Relaxed structures: R-3c Al2O3(0001) on P-3m1 La2O2S(0001)

3 cells of Al2O3(0001) on 4 of La2O2S(0001), with [1-100] along [11-20]; the film is strained by −1.7% and −1.7% in the plane and +0.9% along its normal. The learned potential PET-MAD placed the film on the substrate, for up to three pairs of terminations. DFT then relaxed up to 6 Å on each side of the interface, with the rest of the substrate held and the rest of the film rigid, and the same atoms of each slab alone.

The interface (48 Al, 24 La, 96 O and 12 S atoms), relaxed in r2SCAN+rVV10:
180
Lattice="8.0848 0 0 -4.0424 7.0017 0 0 0 50.4" pbc="T T F"
O -0.005 2.33 6.869
O 4.037 2.33 6.869
O -2.026 5.831 6.869
O 2.016 5.831 6.869
La 2.015 1.164 7.437
La 6.057 1.164 7.437
La -0.006 4.665 7.437
La 4.036 4.665 7.437
S 4.037 0.001 9.404
S 8.08 0.001 9.404
S 2.016 3.501 9.404
S 6.059 3.501 9.404
La -0.007 2.331 11.362
La 4.035 2.331 11.362
La -2.028 5.832 11.362
La 2.014 5.832 11.362
O 2.021 1.167 11.994
O 6.064 1.167 11.994
O 0 4.668 11.994
O 4.042 4.668 11.994
O 0 2.334 13.774
O 4.042 2.334 13.774
O -2.021 5.835 13.774
O 2.021 5.835 13.774
La 2.021 1.167 14.408
La 6.064 1.167 14.408
La 0 4.668 14.408
La 4.042 4.668 14.408
S 0 0 16.35
S 4.042 0 16.35
S -2.021 3.501 16.35
S 2.021 3.501 16.35
La 0 2.334 18.291
La 4.042 2.334 18.291
La -2.021 5.835 18.291
La 2.021 5.835 18.291
O 2.021 1.167 18.925
O 6.064 1.167 18.925
O 0 4.668 18.925
O 4.042 4.668 18.925
O 0 2.334 20.705
O 4.042 2.334 20.705
O -2.021 5.835 20.705
O 2.021 5.835 20.705
La 2.022 1.168 21.34
La 6.061 1.17 21.339
La 0 4.668 21.349
La 4.04 4.667 21.339
S 4.04 0.072 23.228
S 2.084 3.463 23.222
S 6.001 3.467 23.222
S -0.002 0.006 23.482
La 4.041 2.345 25.339
La 0.417 2.448 25.319
La -2.123 5.439 25.291
La 1.729 6.156 25.32
O 0.005 4.678 25.421
O 2.526 0.606 25.864
O 6.306 1.902 25.864
O 3.278 4.516 25.866
Al 2.674 0.203 27.61
Al 6.565 2.23 27.611
Al 2.864 4.582 27.614
O -0.017 3.081 27.92
O -1.383 5.477 27.918
O 1.376 5.461 27.922
O 4.217 0.829 28.013
O 2.636 2.932 28.014
O 5.248 3.25 28.012
O 6.694 0.62 28.127
O 1.215 0.893 28.127
O 4.19 5.501 28.13
Al -0.009 4.674 28.808
Al 8.076 0.005 29.034
Al 4.034 2.337 29.012
Al 1.299 2.335 29.23
Al -2.687 4.709 29.228
Al 1.362 6.973 29.229
O 2.774 1.617 30.219
O 5.288 1.608 30.219
O 4.039 3.79 30.219
O 1.239 3.945 30.154
O -1.262 3.955 30.152
O -0.004 6.116 30.153
O -0.007 1.467 30.256
O -2.786 6.273 30.256
O 2.766 6.278 30.257
Al 2.693 0.004 31.084
Al 6.725 2.345 31.084
Al 2.683 4.667 31.084
Al -0.009 4.673 31.499
Al 8.076 0.005 31.572
Al 4.033 2.338 31.558
O 1.442 0.723 32.4
O 3.93 0.723 32.4
O 6.729 0.903 32.4
O -0.113 3.057 32.4
O 5.484 3.057 32.4
O 2.686 3.236 32.4
O 1.442 5.39 32.4
O 3.93 5.391 32.4
O -1.356 5.57 32.4
Al 5.381 0.005 33.258
Al 1.339 2.339 33.258
Al 5.381 4.672 33.258
Al 2.686 0.005 33.72
Al 6.728 2.339 33.72
Al 2.686 4.672 33.72
O 5.38 1.441 34.578
O 0.095 1.62 34.578
O 2.582 1.621 34.578
O 1.338 3.775 34.578
O -1.46 3.955 34.578
O 4.137 3.954 34.578
O -2.704 6.109 34.578
O 0.095 6.288 34.578
O 2.582 6.289 34.578
Al 8.076 0.004 35.438
Al 4.033 2.338 35.438
Al -0.009 4.672 35.438
Al 5.381 0.004 35.898
Al 1.339 2.338 35.898
Al 5.381 4.672 35.898
O 1.235 0.723 36.758
O 6.832 0.723 36.757
O 4.034 0.903 36.757
O 2.789 3.057 36.757
O 5.277 3.057 36.758
O -0.009 3.236 36.757
O -1.253 5.39 36.757
O 1.235 5.391 36.758
O 4.034 5.57 36.757
Al 2.686 0.005 37.616
Al 6.728 2.339 37.616
Al 2.686 4.672 37.616
Al 8.076 0.005 38.077
Al 4.033 2.339 38.077
Al -0.009 4.672 38.077
O 2.686 1.441 38.936
O -0.112 1.621 38.935
O 5.485 1.62 38.935
O -1.357 3.775 38.936
O 1.442 3.954 38.935
O 3.93 3.955 38.935
O 2.686 6.109 38.936
O -2.6 6.288 38.935
O -0.113 6.289 38.935
Al 5.381 0.004 39.799
Al 1.338 2.338 39.799
Al 5.381 4.672 39.799
Al 2.686 0.004 40.241
Al 6.729 2.338 40.241
Al 2.686 4.672 40.241
O 4.121 0.735 41.126
O 6.644 0.731 41.127
O 1.337 0.881 41.126
O 0.078 3.069 41.126
O 2.601 3.065 41.127
O 5.379 3.215 41.126
O -1.441 5.399 41.127
O 4.121 5.403 41.126
O 1.337 5.549 41.126
Al 8.076 0.005 42.134
Al 4.034 2.339 42.134
Al -0.009 4.673 42.134
Al 5.381 0.005 42.386
Al 1.339 2.339 42.386
Al 5.381 4.673 42.386
O 0.062 1.474 43.297
O 5.269 1.542 43.299
O 2.725 1.666 43.298
O 4.104 3.808 43.297
O 1.227 3.876 43.299
O -1.317 4 43.298
O 0.062 6.142 43.297
O -2.816 6.21 43.299
O 2.725 6.334 43.298
Al 2.686 0.005 43.526
Al 6.728 2.339 43.526
Al 2.686 4.673 43.526

The strained slab of R-3c Al2O3(0001) alone (48 Al and 72 O atoms), relaxed in r2SCAN+rVV10:
120
Lattice="8.0848 0 0 -4.0424 7.0017 0 0 0 28.8" pbc="T T F"
Al 2.685 0.005 6.562
Al 6.727 2.339 6.562
Al 2.685 4.673 6.562
O 6.689 0.677 6.765
O 4.143 0.803 6.765
O 1.264 0.869 6.765
O 2.646 3.011 6.765
O 0.101 3.137 6.765
O 5.306 3.204 6.765
O -1.396 5.345 6.765
O 1.264 5.537 6.765
O 4.143 5.471 6.765
Al 8.074 0.005 7.675
Al 4.032 2.339 7.675
Al -0.01 4.673 7.675
Al 5.38 0.005 7.928
Al 1.337 2.339 7.928
Al 5.38 4.673 7.928
O -0.007 1.461 8.938
O 2.77 1.613 8.938
O 5.292 1.609 8.938
O 4.034 3.795 8.938
O -1.272 3.946 8.938
O 1.25 3.943 8.938
O -0.008 6.129 8.938
O -2.793 6.277 8.938
O 2.77 6.281 8.938
Al 2.685 0.005 9.826
Al 6.727 2.339 9.826
Al 2.685 4.673 9.826
Al 8.075 0.005 10.267
Al 4.032 2.339 10.267
Al -0.01 4.673 10.267
O 1.441 0.723 11.133
O 3.928 0.723 11.133
O 6.727 0.903 11.133
O -0.114 3.057 11.133
O 5.483 3.057 11.133
O 2.685 3.237 11.133
O 1.441 5.391 11.133
O 3.928 5.391 11.133
O -1.357 5.57 11.133
Al 5.38 0.005 11.991
Al 1.337 2.339 11.991
Al 5.38 4.673 11.991
Al 2.685 0.005 12.453
Al 6.727 2.339 12.453
Al 2.685 4.673 12.453
O 5.379 1.441 13.311
O 0.093 1.621 13.311
O 2.581 1.621 13.311
O 1.337 3.775 13.311
O -1.461 3.955 13.311
O 4.136 3.954 13.311
O -2.705 6.109 13.311
O 0.093 6.288 13.311
O 2.581 6.289 13.311
Al 8.074 0.005 14.17
Al 4.032 2.338 14.17
Al -0.01 4.672 14.17
Al 5.38 0.005 14.631
Al 1.337 2.339 14.631
Al 5.38 4.673 14.631
O 1.233 0.723 15.49
O 6.831 0.723 15.49
O 4.033 0.903 15.49
O 2.788 3.057 15.49
O 5.276 3.057 15.49
O -0.01 3.237 15.49
O -1.254 5.391 15.49
O 1.233 5.391 15.49
O 4.032 5.57 15.49
Al 2.685 0.005 16.348
Al 6.727 2.339 16.348
Al 2.685 4.673 16.348
Al 8.075 0.005 16.81
Al 4.032 2.339 16.81
Al -0.01 4.673 16.81
O 2.684 1.441 17.669
O -0.114 1.621 17.668
O 5.483 1.621 17.668
O -1.358 3.775 17.669
O 1.441 3.954 17.668
O 3.929 3.955 17.668
O 2.684 6.109 17.669
O -2.602 6.288 17.668
O -0.114 6.289 17.668
Al 5.38 0.005 18.532
Al 1.337 2.339 18.532
Al 5.38 4.672 18.532
Al 2.685 0.004 18.974
Al 6.728 2.338 18.974
Al 2.685 4.672 18.974
O 4.119 0.735 19.859
O 6.643 0.731 19.859
O 1.336 0.881 19.859
O 0.077 3.069 19.859
O 2.6 3.065 19.859
O 5.378 3.215 19.859
O -1.442 5.399 19.859
O 4.12 5.403 19.859
O 1.336 5.549 19.859
Al 8.075 0.005 20.867
Al 4.032 2.339 20.867
Al -0.01 4.673 20.867
Al 5.38 0.005 21.119
Al 1.337 2.339 21.119
Al 5.38 4.673 21.119
O 0.061 1.474 22.03
O 5.268 1.543 22.032
O 2.724 1.667 22.031
O 4.103 3.808 22.03
O 1.226 3.876 22.032
O -1.318 4.001 22.031
O 0.061 6.142 22.03
O -2.817 6.21 22.032
O 2.724 6.334 22.031
Al 2.684 0.005 22.259
Al 6.727 2.339 22.259
Al 2.685 4.673 22.259
